Relaxed point defects in Cd3Se2S (Cc)

Each is one defect in a periodic cell, named by the atoms that it adds and removes. Nearby atoms may have rearranged, and its site needn't be the most stable one. Unless it was free, the lattice is the bulk crystal's, which may come from another functional.

One Se vacancy (Cd30S10Se19), relaxed in r2SCAN+rVV10:
59
Lattice="-9.8148 0 6.9427 -8.6005 -6.3831 -6.9444 17.2011 0 13.8887" pbc="T T T"
Cd -6.454 -4.85 -3.093
S -3.882 -5.261 -2.562
S -10.911 -5.29 -2.547
Cd -7.431 -3.267 -0.597
Cd -11.006 -5.42 -0.006
Cd -3.714 -5.341 -0.013
Cd 0.015 -3.101 0.066
Se -5.064 -3.203 0.776
Se -8.512 -5.288 0.864
Se -1.224 -5.292 0.895
S -1.197 -1.037 0.916
Se -15.982 -5.246 1.144
Cd -5 -3.225 3.445
Cd -8.463 -5.325 3.512
Cd -1.172 -5.342 3.543
Cd -12.283 -3.333 3.531
Cd -1.216 -1.015 3.482
Cd 2.503 -3.149 3.603
S -6.046 -5.375 4.343
Se -2.484 -3.182 4.337
S 1.252 -5.264 4.408
Se -9.769 -3.172 4.362
Se -6.098 -1.018 4.432
Se 1.266 -0.975 4.413
Se 5.003 -3.16 4.484
Cd -6.094 -5.352 6.875
Cd 1.264 -5.438 6.981
Cd -2.491 -3.103 6.991
Cd 8.636 -1.085 7.015
Cd 1.341 -1.107 7.058
Cd -6.099 -0.982 7.104
Cd 5.048 -3.109 7.158
Se 0.019 -3.26 7.846
Se -3.627 -5.339 7.86
Se 3.748 -5.297 7.898
Se -7.303 -3.215 7.891
S -3.673 -1.031 7.888
S 3.759 -1.045 7.892
Se 7.538 -3.238 8.08
Cd 11.296 -0.566 10.244
Cd 3.847 -1.054 10.442
Cd -3.794 -0.909 10.441
Cd -3.526 -5.293 10.51
Cd 3.87 -5.268 10.545
Cd -0.013 -3.246 10.493
Cd 8.025 -3.388 10.787
S -1.124 -5.392 11.319
Se 6.377 -1.237 11.299
Se 13.572 -1.082 11.349
Se -1.254 -1.041 11.311
Se 2.496 -3.149 11.361
Cd -1.173 -5.368 13.879
Cd 6.306 -1.072 13.936
Cd 2.474 -3.166 14.005
Cd 13.588 -1.096 14.023
S 8.746 -1.21 14.653
Se 4.99 -3.223 14.79
S 1.266 -1.022 14.759
Cd 8.677 -1.053 17.221
